Relaxed structures from a DFT study of these cases:
- the reaction MoCl5 → MoCl4* + Cl* at a full inhibitor layer of 3-hexyne (bound by hexyne → C6H9* + ½ H2; 3.3 per nm²), less one molecule per cell, on bare Mo(110)
- MoCl5 adsorbed on a full inhibitor layer of 3-hexyne (bound by hexyne → C6H9* + ½ H2; 3.3 per nm²), less one molecule per cell, on bare Mo(110)
- MoCl5 adsorbed on a full inhibitor layer of 3-hexyne (bound by hexyne → C6H9* + ½ H2; 3.3 per nm²) on bare Mo(110)
- the reaction MoCl5 → MoCl4* + Cl* at a full inhibitor layer of 3-hexyne (bound by hexyne → C6H9* + ½ H2; 3.3 per nm²) on bare Mo(110)

They can include metastable forms and reference structures, such as a clean host or a free molecule. Learned potentials proposed many of the starting structures, and made any amorphous part.

A slab (C24Cl5H36Mo89, net moment 1 μB), relaxed in r2SCAN+rVV10 with the first 44 atoms held:
154
Lattice="12.9631 0 0 -6.1003 11.8623 0 0 0 25" pbc="T T F"
Mo 6.482 0 6
Mo 9.15 0.539 6
Mo 11.819 1.078 6
Mo 1.525 1.618 6
Mo 4.194 2.157 6
Mo 6.863 2.696 6
Mo 9.532 3.235 6
Mo -0.762 3.774 6
Mo 1.906 4.314 6
Mo 4.575 4.853 6
Mo 7.244 5.392 6
Mo -3.05 5.931 6
Mo -0.381 6.47 6
Mo 2.288 7.01 6
Mo 4.957 7.549 6
Mo 7.625 8.088 6
Mo -2.669 8.627 6
Mo 0 9.166 6
Mo 2.669 9.706 6
Mo 5.338 10.245 6
Mo -4.957 10.784 6
Mo -2.288 11.323 6
Mo 0 0 8.223
Mo 2.669 0.539 8.223
Mo 5.338 1.078 8.223
Mo 8.007 1.618 8.223
Mo 10.676 2.157 8.223
Mo 0.381 2.696 8.223
Mo 3.05 3.235 8.223
Mo 5.719 3.774 8.223
Mo 8.388 4.314 8.223
Mo -1.906 4.853 8.223
Mo 0.763 5.392 8.223
Mo 3.431 5.931 8.223
Mo 6.1 6.47 8.223
Mo 8.769 7.01 8.223
Mo -1.525 7.549 8.223
Mo 1.144 8.088 8.223
Mo 3.813 8.627 8.223
Mo 6.482 9.166 8.223
Mo -3.813 9.706 8.223
Mo -1.144 10.245 8.223
Mo 1.525 10.784 8.223
Mo 4.194 11.323 8.223
Mo 9.138 0.523 10.449
Mo 11.831 1.058 10.387
Mo 6.86 2.699 10.448
Mo 1.894 4.336 10.438
Mo 2.271 7.016 10.43
Mo 7.637 8.068 10.444
Mo -2.693 8.634 10.414
Mo 0.02 9.18 10.424
Mo 0.388 11.851 10.448
Mo 1.521 1.626 10.471
Mo 4.191 2.17 10.463
Mo 9.518 3.23 10.467
Mo -0.745 3.769 10.457
Mo 4.571 4.857 10.476
Mo 7.226 5.38 10.497
Mo 9.906 5.918 10.501
Mo -0.393 6.461 10.477
Mo 4.962 7.547 10.476
Mo 2.677 9.71 10.452
Mo 5.358 10.246 10.481
Mo -4.943 10.801 10.497
Mo -2.277 11.352 10.451
Mo 10.74 2.13 12.543
Mo -1.566 7.645 12.533
Mo 5.313 1.11 12.62
Mo 8.028 1.532 12.64
Mo 0.363 2.689 12.571
Mo 2.978 3.239 12.644
Mo 3.456 5.96 12.593
Mo 1.229 8.127 12.594
Mo 3.817 8.624 12.635
Mo 6.519 9.1 12.644
Mo -3.821 9.661 12.56
Mo -1.129 10.255 12.554
Mo 4.233 11.256 12.622
Mo 5.742 3.768 12.735
Mo 8.408 4.188 12.694
Mo 0.642 5.55 12.719
Mo 6.148 6.41 12.678
Mo 8.821 6.911 12.665
Mo 1.5 10.767 12.739
Mo -6.043 11.852 12.686
Mo 2.698 0.569 12.77
Mo -1.983 4.796 12.801
C -0.938 6.308 14.08
C 9.328 2.391 14.163
C 3.854 4.551 14.166
C 5.008 5.38 14.22
C -2.365 6.416 14.193
C 4.818 9.665 14.229
C 5.699 10.778 14.17
C 10.181 3.508 14.324
H 0.339 7.966 14.426
C 0.355 6.837 14.557
Cl -2.191 9.443 14.693
Cl 5.864 2.099 14.821
Mo -1.108 11.632 14.828
H 9.269 0.404 14.878
C 3.17 3.567 14.921
C 8.816 1.385 15.004
C 6.779 11.156 14.981
H 1.131 4.296 15.087
Cl 1.035 10.412 15.115
Cl 2.762 0.555 15.183
H 0.027 0.342 15.252
H -0.524 2.302 15.34
H 6.189 6.792 15.315
H 8.992 7.369 15.272
H 3.814 2.869 15.442
C 5.518 5.943 15.535
C -3.206 6.595 15.453
H 3.502 8.508 15.482
H 7.326 9.142 15.518
H 9.189 5.673 15.603
C 4.38 9.159 15.602
C 10.803 3.635 15.718
C 1.875 3.728 15.653
H -1.526 4.518 15.764
H 1.465 2.743 15.871
H 7.111 4.528 15.858
C 7.441 10.162 15.897
H 1.984 6.529 15.961
C 0.899 6.663 15.969
H 5.173 8.517 15.989
H -4.46 10.358 16.028
H 11.068 1.501 16.092
C 11.647 2.424 16.085
H 4.667 6.364 16.083
C 8.285 1.618 16.387
C 6.273 4.956 16.413
H 3.207 10.828 16.367
H 7.892 2.623 16.525
H 10.009 3.767 16.461
H 0.455 5.805 16.469
H 2.028 4.231 16.616
H 0.673 7.55 16.568
C 4.073 10.233 16.643
H 7.509 0.904 16.674
H 5.631 4.138 16.742
H -1.859 7.832 16.663
C -2.472 6.937 16.75
H 4.919 10.907 16.781
H 6.987 10.204 16.896
H 9.11 1.482 17.1
H -0.847 2.554 17.064
H -1.826 6.116 17.06
H 6.666 5.461 17.299
Cl -1.008 11.626 17.278
H -3.2 7.107 17.545
H 3.852 9.764 17.605

A slab (C24Cl5H36Mo89, net moment 2.9 μB), relaxed in r2SCAN+rVV10 with the first 44 atoms held:
154
Lattice="12.9631 0 0 -6.1003 11.8623 0 0 0 25" pbc="T T F"
Mo 6.482 0 6
Mo 9.15 0.539 6
Mo 11.819 1.078 6
Mo 1.525 1.618 6
Mo 4.194 2.157 6
Mo 6.863 2.696 6
Mo 9.532 3.235 6
Mo -0.762 3.774 6
Mo 1.906 4.314 6
Mo 4.575 4.853 6
Mo 7.244 5.392 6
Mo -3.05 5.931 6
Mo -0.381 6.47 6
Mo 2.288 7.01 6
Mo 4.957 7.549 6
Mo 7.625 8.088 6
Mo -2.669 8.627 6
Mo 0 9.166 6
Mo 2.669 9.706 6
Mo 5.338 10.245 6
Mo -4.957 10.784 6
Mo -2.288 11.323 6
Mo 0 0 8.223
Mo 2.669 0.539 8.223
Mo 5.338 1.078 8.223
Mo 8.007 1.618 8.223
Mo 10.676 2.157 8.223
Mo 0.381 2.696 8.223
Mo 3.05 3.235 8.223
Mo 5.719 3.774 8.223
Mo 8.388 4.314 8.223
Mo -1.906 4.853 8.223
Mo 0.763 5.392 8.223
Mo 3.431 5.931 8.223
Mo 6.1 6.47 8.223
Mo 8.769 7.01 8.223
Mo -1.525 7.549 8.223
Mo 1.144 8.088 8.223
Mo 3.813 8.627 8.223
Mo 6.482 9.166 8.223
Mo -3.813 9.706 8.223
Mo -1.144 10.245 8.223
Mo 1.525 10.784 8.223
Mo 4.194 11.323 8.223
Mo 9.144 0.514 10.44
Mo 11.815 1.068 10.396
Mo 6.859 2.696 10.415
Mo 1.895 4.332 10.427
Mo 7.638 8.057 10.431
Mo -2.686 8.65 10.419
Mo 0.041 9.194 10.44
Mo -2.285 11.344 10.449
Mo 1.509 1.637 10.457
Mo 4.191 2.149 10.474
Mo 9.521 3.224 10.47
Mo -0.759 3.774 10.473
Mo 4.563 4.85 10.476
Mo 7.233 5.4 10.478
Mo 9.912 5.923 10.493
Mo -0.388 6.471 10.463
Mo 2.273 7.018 10.468
Mo 4.95 7.54 10.487
Mo 2.685 9.705 10.472
Mo 5.352 10.243 10.474
Mo -4.95 10.779 10.466
Mo 0.382 11.857 10.46
Mo -1.502 7.73 12.499
Mo -3.846 9.706 12.534
Mo 5.336 1.124 12.608
Mo 7.972 1.513 12.619
Mo 10.693 2.137 12.601
Mo 0.355 2.733 12.593
Mo 5.703 3.736 12.628
Mo 8.376 4.215 12.647
Mo 3.457 5.915 12.641
Mo 6.498 9.109 12.605
Mo -1.173 10.253 12.587
Mo 4.244 11.26 12.638
Mo 0.076 0.048 12.661
Mo 2.67 0.523 12.666
Mo 2.994 3.195 12.666
Mo 0.628 5.527 12.707
Mo 6.13 6.41 12.667
Mo 8.834 6.971 12.686
Mo 1.257 8.123 12.656
Mo 3.849 8.616 12.683
Mo 1.538 10.753 12.745
Mo -1.998 4.783 12.795
C -0.97 6.297 14.04
C 9.035 2.606 14.097
C -2.391 6.523 14.073
C 5.875 10.775 14.114
C 4.023 4.333 14.168
C 5.044 5.309 14.201
C 4.955 9.707 14.243
C 10.039 3.572 14.324
C 0.325 6.719 14.597
H 0.383 7.846 14.581
Cl -1.787 11.713 14.635
C 8.259 1.638 14.832
H 8.652 7.203 14.834
C 3.442 3.25 14.906
C 6.878 11.469 14.882
H -4.674 9.845 15.122
H 6.657 3.012 15.239
H 1.39 3.843 15.244
C -3.308 6.846 15.222
H 6.161 6.859 15.157
Cl 1.214 10.283 15.168
H 8.82 0.823 15.283
H 4.17 2.554 15.319
H 12.651 0.528 15.356
H 6.228 1.402 15.535
C 5.518 6.008 15.461
C 7.09 2.097 15.648
H -0.697 2.538 15.638
H 3.688 8.592 15.579
H -2.468 8.804 15.605
C 4.572 9.242 15.639
C 2.196 3.304 15.746
C -5.085 10.688 15.698
C 10.479 3.732 15.779
H 9.394 5.937 15.767
H -1.926 4.66 15.915
H 4.64 6.472 15.922
H 1.857 2.287 15.96
H 1.904 6.232 16.005
C 0.814 6.306 15.974
H 5.385 8.615 16.02
H -4.252 11.309 16.033
H 10.833 1.615 16.126
H 7.218 4.826 16.085
C 11.351 2.571 16.236
C -2.763 7.907 16.155
H 3.595 11.087 16.222
H 0.401 5.341 16.266
H 9.587 3.784 16.416
C 6.272 5.187 16.494
H 7.415 10.255 16.596
C 4.313 10.373 16.623
H 7.318 2.26 16.705
H 2.384 3.794 16.71
H 0.507 7.047 16.72
H -1.873 7.532 16.659
H 5.688 4.33 16.833
H -3.488 8.194 16.917
H 5.232 10.91 16.859
Mo -0.123 11.713 16.86
H -1.331 2.685 17.285
H 6.496 5.807 17.365
H 3.89 9.99 17.552
Cl 4.52 1.381 17.848
Cl -0.941 9.829 17.884
Cl 7.797 0.143 18.253

A slab (C24H36Mo88), relaxed in r2SCAN+rVV10 with the first 44 atoms held:
148
Lattice="12.9631 0 0 -6.1003 11.8623 0 0 0 25" pbc="T T F"
Mo 6.482 0 6
Mo 9.15 0.539 6
Mo 11.819 1.078 6
Mo 1.525 1.618 6
Mo 4.194 2.157 6
Mo 6.863 2.696 6
Mo 9.532 3.235 6
Mo -0.762 3.774 6
Mo 1.906 4.314 6
Mo 4.575 4.853 6
Mo 7.244 5.392 6
Mo -3.05 5.931 6
Mo -0.381 6.47 6
Mo 2.288 7.01 6
Mo 4.957 7.549 6
Mo 7.625 8.088 6
Mo -2.669 8.627 6
Mo 0 9.166 6
Mo 2.669 9.706 6
Mo 5.338 10.245 6
Mo -4.957 10.784 6
Mo -2.288 11.323 6
Mo 0 0 8.223
Mo 2.669 0.539 8.223
Mo 5.338 1.078 8.223
Mo 8.007 1.618 8.223
Mo 10.676 2.157 8.223
Mo 0.381 2.696 8.223
Mo 3.05 3.235 8.223
Mo 5.719 3.774 8.223
Mo 8.388 4.314 8.223
Mo -1.906 4.853 8.223
Mo 0.763 5.392 8.223
Mo 3.431 5.931 8.223
Mo 6.1 6.47 8.223
Mo 8.769 7.01 8.223
Mo -1.525 7.549 8.223
Mo 1.144 8.088 8.223
Mo 3.813 8.627 8.223
Mo 6.482 9.166 8.223
Mo -3.813 9.706 8.223
Mo -1.144 10.245 8.223
Mo 1.525 10.784 8.223
Mo 4.194 11.323 8.223
Mo 9.156 0.534 10.436
Mo 11.823 1.068 10.4
Mo 6.867 2.706 10.404
Mo 1.896 4.329 10.422
Mo 7.636 8.059 10.442
Mo -2.691 8.654 10.424
Mo 0.028 9.192 10.435
Mo -2.287 11.343 10.435
Mo 1.516 1.632 10.463
Mo 4.199 2.151 10.461
Mo 9.526 3.232 10.479
Mo -0.762 3.775 10.477
Mo 4.561 4.848 10.477
Mo 7.236 5.401 10.481
Mo 9.907 5.928 10.51
Mo -0.384 6.464 10.464
Mo 2.273 7.005 10.463
Mo 4.951 7.541 10.487
Mo 2.67 9.699 10.474
Mo 5.351 10.244 10.481
Mo -4.95 10.775 10.472
Mo 0.383 11.859 10.453
Mo -1.496 7.729 12.495
Mo -3.787 9.755 12.543
Mo 2.685 0.541 12.642
Mo 5.305 1.063 12.579
Mo 7.978 1.509 12.612
Mo 10.698 2.15 12.606
Mo 0.345 2.739 12.595
Mo 5.716 3.746 12.61
Mo 6.51 9.109 12.616
Mo -1.12 10.265 12.586
Mo 1.506 10.732 12.642
Mo 4.241 11.268 12.626
Mo 0.065 0.038 12.687
Mo 3.009 3.179 12.665
Mo 8.372 4.199 12.682
Mo 0.635 5.506 12.7
Mo 3.456 5.91 12.652
Mo 6.133 6.41 12.665
Mo 8.835 6.974 12.689
Mo 1.24 8.141 12.689
Mo 3.826 8.619 12.681
Mo -2.016 4.793 12.835
C -0.938 6.317 14.042
C 9.018 2.553 14.129
C -2.358 6.564 14.108
C 5.848 10.763 14.129
C 4.073 4.261 14.153
C 5.048 5.289 14.209
C 4.929 9.689 14.222
C 10.009 3.542 14.347
C 0.371 6.708 14.582
H 0.466 7.847 14.586
C 8.355 1.463 14.828
C 3.493 3.159 14.893
C 6.823 11.476 14.914
H 8.759 7.293 14.966
H 9.046 0.697 15.179
H -4.828 9.796 15.244
H 4.232 2.441 15.252
H 1.476 3.784 15.327
H 6.172 6.772 15.271
C -3.19 6.96 15.306
H 12.574 0.533 15.378
H 6.462 2.359 15.351
C 5.559 5.884 15.508
H 3.867 8.291 15.464
H -2.375 8.956 15.515
C 4.5 9.18 15.589
H -0.707 2.553 15.68
C -5.134 10.722 15.749
C 7.191 1.663 15.767
C 2.297 3.248 15.804
C 10.46 3.736 15.794
H 7.229 4.549 15.8
H 6.684 0.71 15.943
H -1.946 4.668 15.896
H 9.562 6.088 15.929
C 0.869 6.256 15.943
H 2.82 10.501 15.897
H -4.231 11.312 15.93
H 1.942 2.242 16.044
H 1.958 6.165 15.961
H 4.702 6.266 16.075
C -2.579 8.081 16.139
H 5.393 8.847 16.131
H 10.836 1.636 16.201
H 0.444 5.288 16.207
C 11.345 2.599 16.283
H 9.57 3.811 16.432
C 6.378 4.935 16.368
C 3.746 10.22 16.406
H 4.352 11.119 16.542
H -1.633 7.751 16.574
H 7.511 2.061 16.741
H 2.529 3.76 16.749
H 5.777 4.085 16.695
H 0.579 6.969 16.724
H 7.414 10.441 16.728
H -3.248 8.38 16.948
H -1.33 2.748 17.327
H 6.757 5.449 17.255
H 3.487 9.83 17.393

A slab (C24Cl5H36Mo89, net moment 0.6 μB), relaxed in r2SCAN+rVV10 with the first 44 atoms held:
154
Lattice="12.9631 0 0 -6.1003 11.8623 0 0 0 25" pbc="T T F"
Mo 6.482 0 6
Mo 9.15 0.539 6
Mo 11.819 1.078 6
Mo 1.525 1.618 6
Mo 4.194 2.157 6
Mo 6.863 2.696 6
Mo 9.532 3.235 6
Mo -0.762 3.774 6
Mo 1.906 4.314 6
Mo 4.575 4.853 6
Mo 7.244 5.392 6
Mo -3.05 5.931 6
Mo -0.381 6.47 6
Mo 2.288 7.01 6
Mo 4.957 7.549 6
Mo 7.625 8.088 6
Mo -2.669 8.627 6
Mo 0 9.166 6
Mo 2.669 9.706 6
Mo 5.338 10.245 6
Mo -4.957 10.784 6
Mo -2.288 11.323 6
Mo 0 0 8.223
Mo 2.669 0.539 8.223
Mo 5.338 1.078 8.223
Mo 8.007 1.618 8.223
Mo 10.676 2.157 8.223
Mo 0.381 2.696 8.223
Mo 3.05 3.235 8.223
Mo 5.719 3.774 8.223
Mo 8.388 4.314 8.223
Mo -1.906 4.853 8.223
Mo 0.763 5.392 8.223
Mo 3.431 5.931 8.223
Mo 6.1 6.47 8.223
Mo 8.769 7.01 8.223
Mo -1.525 7.549 8.223
Mo 1.144 8.088 8.223
Mo 3.813 8.627 8.223
Mo 6.482 9.166 8.223
Mo -3.813 9.706 8.223
Mo -1.144 10.245 8.223
Mo 1.525 10.784 8.223
Mo 4.194 11.323 8.223
Mo 6.487 0.001 10.401
Mo 9.147 0.51 10.419
Mo 11.824 1.068 10.394
Mo 1.508 1.626 10.448
Mo 2.257 7.019 10.432
Mo 7.646 8.061 10.448
Mo -2.682 8.641 10.438
Mo 2.69 9.678 10.43
Mo 4.169 2.168 10.488
Mo 6.843 2.685 10.46
Mo 9.521 3.23 10.453
Mo -0.758 3.77 10.461
Mo 1.896 4.334 10.452
Mo 4.562 4.853 10.462
Mo 7.217 5.378 10.5
Mo 9.906 5.917 10.514
Mo -0.388 6.473 10.491
Mo 4.97 7.539 10.474
Mo 0.01 9.183 10.47
Mo 5.37 10.243 10.465
Mo -4.944 10.802 10.469
Mo -2.277 11.348 10.469
Mo 8.023 1.522 12.57
Mo 10.698 2.103 12.578
Mo 0.341 2.709 12.563
Mo 2.949 3.232 12.61
Mo 3.438 5.95 12.58
Mo -1.593 7.7 12.6
Mo 3.839 8.624 12.609
Mo 6.544 9.086 12.627
Mo -3.789 9.676 12.564
Mo -1.047 10.354 12.605
Mo 1.565 10.762 12.625
Mo 4.279 11.259 12.603
Mo 5.354 1.066 12.694
Mo 8.357 4.146 12.714
Mo 0.585 5.585 12.709
Mo 6.115 6.397 12.672
Mo 8.789 6.883 12.662
Mo 1.23 8.119 12.719
Mo -6.019 11.855 12.664
Mo 2.649 0.562 12.767
Mo 5.764 3.745 12.759
Mo -2.029 4.738 12.802
C -1.009 6.204 14.079
C 5.751 10.778 14.138
C 9.093 2.419 14.156
C 3.641 4.647 14.235
C 4.909 5.323 14.197
C -2.434 6.372 14.159
C 4.889 9.648 14.224
C 10.067 3.427 14.348
Cl -2.2 9.381 14.505
C 0.247 6.766 14.619
H 0.108 7.866 14.594
Mo 6.716 0.12 14.753
H 0.892 4.147 14.824
Cl 5.66 2.304 14.864
Cl 1.568 9.701 14.908
C 6.836 11.2 14.935
C 3.021 3.713 15.048
Cl 2.902 0.584 15.068
C 8.545 1.382 15.094
H 6.134 6.828 15.122
H 9.283 0.575 15.16
H 8.932 7.365 15.216
H 0.017 0.377 15.253
H 1.314 2.483 15.333
H -0.712 2.197 15.43
C 1.585 3.538 15.417
C 5.479 5.989 15.437
C -3.265 6.595 15.417
H 7.521 9.212 15.417
H 9.132 5.681 15.608
H 3.768 8.426 15.609
C 4.58 9.158 15.64
H 3.661 3.127 15.699
C 10.668 3.602 15.741
H -1.633 4.467 15.749
H 7.111 4.645 15.831
C 7.567 10.228 15.821
H 1.919 6.197 15.908
H -4.349 10.499 15.94
C 0.862 6.464 15.982
H 4.65 6.457 15.978
H 5.458 8.61 15.992
H 10.879 1.483 16.249
C 11.478 2.39 16.175
C 6.285 5.106 16.376
H 3.333 10.761 16.439
C 8.155 1.835 16.509
H 7.744 2.84 16.515
H 1.426 3.802 16.471
H 9.876 3.806 16.469
H 0.341 5.651 16.485
H 0.783 7.348 16.622
H -1.88 7.861 16.553
C -2.511 6.985 16.69
C 4.258 10.237 16.672
H 5.058 10.975 16.74
Cl -0.558 11.298 16.727
H 5.674 4.313 16.809
H 7.122 10.213 16.825
H 7.417 1.179 16.982
H -1.88 6.163 17.029
H -1 2.564 17.139
H 9.036 1.807 17.157
H 6.697 5.705 17.191
H -3.227 7.208 17.484
H 4.134 9.781 17.657
